Relaxed surfaces of Ta3C2In2 (P-3m1)

Miller indices refer to the conventional cell with roughly a = 3.1 Å, c = 12.7 Å. A slab's termination, or an adsorbate's site, needn't be the most stable one. Unless it was free, the lattice is the bulk crystal's, which may come from another functional.

A (01-12) slab (8 C, 8 In and 12 Ta atoms), relaxed in RPBE with the first 14 atoms held:
28
Lattice="3.1943 0 0 0 13.9087 0 0 0 23.9068" pbc="T T F"
Ta 0 10.879 9.988
In 1.597 8.274 10.112
C 1.597 12.33 10.364
Ta 0 0 10.684
C 1.597 1.579 11.005
In 1.597 5.635 11.257
Ta 0 3.03 11.381
Ta 1.597 11.979 12.526
In 0 9.374 12.65
C 0 13.43 12.902
Ta 1.597 1.1 13.222
C 0 2.679 13.543
In 0 6.735 13.795
Ta 1.597 4.13 13.919
In 0 7.313 7.374
Ta 1.597 9.932 7.645
C 0 11.335 7.711
In 0 4.41 8.274
Ta 1.597 12.812 8.285
C 0 0.533 8.375
Ta 1.597 1.856 8.866
Ta 0 13.153 15.041
C 1.597 0.568 15.532
Ta 0 2.197 15.622
In 1.597 10.599 15.633
C 1.597 3.674 16.196
Ta 0 5.077 16.261
In 1.597 7.696 16.533

A (01-12) slab (8 C, 8 In and 12 Ta atoms), relaxed in RPBE with the first 14 atoms held:
28
Lattice="3.1943 0 0 0 13.9087 0 0 0 23.9068" pbc="T T F"
In 0 7.313 6.124
Ta 1.597 9.932 6.395
C 0 11.335 6.461
In 0 4.41 7.024
Ta 1.597 12.812 7.035
C 0 0.533 7.125
Ta 1.597 1.856 7.616
Ta 0 10.879 8.738
In 1.597 8.274 8.862
C 1.597 12.33 9.114
Ta 0 0 9.434
C 1.597 1.579 9.755
In 1.597 5.635 10.007
Ta 0 3.03 10.131
Ta 1.597 11.984 11.241
In 0 9.48 11.549
C 0 13.431 11.633
Ta 1.597 1.1 11.885
C 0 2.664 12.242
In 0 6.803 12.544
Ta 1.597 4.15 12.632
Ta 0 13.165 13.761
C 1.597 0.582 14.235
Ta 0 2.207 14.317
In 1.597 10.632 14.45
C 1.597 3.682 14.904
Ta 0 5.084 14.97
In 1.597 7.701 15.313

A (01-12) slab with CO added as an adsorbate (17 C, 16 In, 1 O and 24 Ta atoms), relaxed in RPBE with the first 28 atoms held:
58
Lattice="6.3885 0 0 0 13.9087 0 0 0 23.9068" pbc="T T F"
In 0 7.313 6.124
In 3.194 7.313 6.124
Ta 1.597 9.932 6.395
Ta 4.791 9.932 6.395
C 0 11.335 6.461
C 3.194 11.335 6.461
In 0 4.41 7.024
In 3.194 4.41 7.024
Ta 1.597 12.812 7.035
Ta 4.791 12.812 7.035
C 0 0.533 7.125
C 3.194 0.533 7.125
Ta 1.597 1.856 7.616
Ta 4.791 1.856 7.616
Ta 0 10.879 8.738
Ta 3.194 10.879 8.738
In 1.597 8.274 8.862
In 4.791 8.274 8.862
C 1.597 12.33 9.114
C 4.791 12.33 9.114
Ta 0 0 9.434
Ta 3.194 0 9.434
C 1.597 1.579 9.755
C 4.791 1.579 9.755
In 1.597 5.635 10.007
In 4.791 5.635 10.007
Ta 0 3.03 10.131
Ta 3.194 3.03 10.131
Ta 1.596 11.983 11.241
Ta 4.789 11.976 11.243
In 0.004 9.46 11.584
In 3.193 9.455 11.59
C 3.192 13.435 11.631
C 6.388 13.437 11.63
Ta 1.594 1.118 11.89
Ta 4.793 1.112 11.886
C 3.194 2.683 12.242
C 6.386 2.678 12.244
Ta 1.592 4.146 12.647
Ta 4.784 4.141 12.62
In 3.186 6.734 12.608
In 6.377 6.761 12.604
Ta 3.197 13.168 13.754
Ta 6.382 13.176 13.754
C 1.597 0.592 14.222
C 4.79 0.591 14.234
Ta 3.198 2.208 14.324
Ta 6.376 2.228 14.321
In 1.598 10.733 14.418
In 4.799 10.652 14.434
C 1.602 3.612 14.796
C 4.799 3.719 14.89
Ta 0.076 5.164 15.137
Ta 3.159 5.038 15.157
In 4.682 7.742 15.349
In 1.431 7.89 15.25
C 1.393 5.349 16.679
O 2.5 5.246 17.266

A (01-12) slab with CO added as an adsorbate (17 C, 16 In, 1 O and 24 Ta atoms), relaxed in RPBE with the first 28 atoms held:
58
Lattice="6.3885 0 0 0 13.9087 0 0 0 23.9068" pbc="T T F"
In 0 7.313 6.124
In 3.194 7.313 6.124
Ta 1.597 9.932 6.395
Ta 4.791 9.932 6.395
C 0 11.335 6.461
C 3.194 11.335 6.461
In 0 4.41 7.024
In 3.194 4.41 7.024
Ta 1.597 12.812 7.035
Ta 4.791 12.812 7.035
C 0 0.533 7.125
C 3.194 0.533 7.125
Ta 1.597 1.856 7.616
Ta 4.791 1.856 7.616
Ta 0 10.879 8.738
Ta 3.194 10.879 8.738
In 1.597 8.274 8.862
In 4.791 8.274 8.862
C 1.597 12.33 9.114
C 4.791 12.33 9.114
Ta 0 0 9.434
Ta 3.194 0 9.434
C 1.597 1.579 9.755
C 4.791 1.579 9.755
In 1.597 5.635 10.007
In 4.791 5.635 10.007
Ta 0 3.03 10.131
Ta 3.194 3.03 10.131
Ta 1.594 11.991 11.244
Ta 4.794 11.991 11.244
In 0 9.48 11.608
In 3.194 9.501 11.561
C 0 13.443 11.638
C 3.194 13.437 11.635
Ta 1.595 1.113 11.889
Ta 4.793 1.113 11.889
C 0 2.676 12.248
C 3.194 2.676 12.245
In 3.193 6.817 12.53
Ta 1.604 4.157 12.622
Ta 4.783 4.158 12.622
In 0 6.771 12.596
Ta 0 13.187 13.768
Ta 3.195 13.185 13.762
C 1.597 0.605 14.238
C 4.792 0.605 14.238
Ta 0 2.241 14.321
Ta 3.194 2.227 14.324
In 1.598 10.676 14.472
In 4.793 10.676 14.477
C 1.604 3.704 14.877
C 4.785 3.704 14.878
Ta 3.194 5.112 14.943
Ta 0 5.134 15.106
In 1.593 7.757 15.322
In 4.788 7.754 15.325
C 0.019 4.984 17.235
O 0.032 4.885 18.395
